Relaxed structures from a DFT study of TiCl4 adsorbed on bare AlN(10-10)

They can include metastable forms and reference structures, such as a clean host or a free molecule. Learned potentials proposed many of the starting structures, and made any amorphous part.

A slab (Al48Cl4N48Ti), relaxed in r2SCAN+rVV10 with the first 48 atoms held:
101
Lattice="10.556 0 0 -4.6852 8.7729 0 0 0 30" pbc="T T F"
N 8.3 0.931 5.001
N 0.482 2.393 5
N 3.22 3.856 5
N 5.958 5.318 5
N -1.861 6.78 5
N 0.877 8.242 5
Al 1.306 0.851 5.201
Al 4.044 2.313 5.201
Al 6.782 3.775 5.202
Al -1.037 5.237 5.201
Al 1.701 6.699 5.201
Al 4.439 8.161 5.201
Al 6.656 0.716 5.763
N 3.024 0.928 5.84
Al -1.162 2.178 5.763
N 5.762 2.39 5.841
Al 1.576 3.64 5.763
N -2.057 3.853 5.841
Al 4.313 5.102 5.763
N 0.681 5.315 5.84
Al -3.505 6.564 5.763
N 3.419 6.777 5.84
Al -0.767 8.026 5.763
N -4.399 8.239 5.84
N 6.92 0.221 7.64
N -0.898 1.683 7.64
N 1.84 3.146 7.64
N 4.577 4.608 7.64
N -3.241 6.07 7.64
N -0.503 7.532 7.64
Al -0.009 0.019 7.68
Al 2.728 1.482 7.68
Al 5.466 2.944 7.681
Al -2.352 4.406 7.681
Al 0.386 5.868 7.68
Al 3.123 7.33 7.68
Al 5.277 0.003 8.512
N 1.644 0.218 8.535
Al 8.015 1.465 8.512
N 4.381 1.681 8.535
Al 0.197 2.927 8.512
N 7.119 3.143 8.536
Al 2.934 4.389 8.512
N -0.699 4.605 8.535
Al 5.673 5.851 8.512
N 2.038 6.067 8.535
Al -2.146 7.314 8.512
N 4.777 7.529 8.535
Al 1.383 0.745 10.346
N 8.281 0.943 10.296
N 0.47 2.413 10.33
Al 6.831 3.668 10.313
N 3.202 3.87 10.341
Al -0.964 5.14 10.319
N 5.953 5.343 10.317
N -1.856 6.809 10.333
Al 4.485 8.044 10.335
N 0.851 8.258 10.322
Al 4.115 2.197 10.364
Al 1.746 6.581 10.356
Al 6.634 0.75 11.168
N 3.026 0.958 11.228
Al 9.375 2.158 11.193
Al 1.542 3.663 11.218
N 8.499 3.848 11.15
Al 4.302 5.13 11.181
Al -3.525 6.64 11.157
N 3.401 6.78 11.205
N 6.132 8.282 11.183
N 5.782 2.45 11.256
N 0.636 5.332 11.266
Al -0.772 8.062 11.264
N 6.911 0.211 12.908
Al -2.332 4.424 12.851
Al 0.009 0.004 13.048
N 9.604 1.651 13.008
N 4.636 4.58 13.049
N -3.232 6.056 12.951
Al 2.776 1.435 13.104
Al 5.504 2.902 13.123
N 1.828 3.122 13.057
Al 0.395 5.846 13.141
Al 3.109 7.301 13.059
N -0.485 7.519 13.135
Al 5.611 6.025 13.633
Al 2.897 4.479 13.683
N 1.635 0.22 13.817
Al 0.167 2.872 13.828
Al -2.223 7.412 13.85
N 4.76 7.548 13.805
Al 5.315 0.116 13.87
Al 7.981 1.328 13.905
N 4.424 1.675 13.867
N -0.789 4.525 13.937
N 2.055 6.018 13.851
N 7.315 3.209 14.063
Ti -2.083 3.987 15.386
Cl 6.945 0.454 15.77
Cl -2.328 6.372 15.905
Cl -0.305 2.435 16.003
Cl 7.561 3.626 17.394
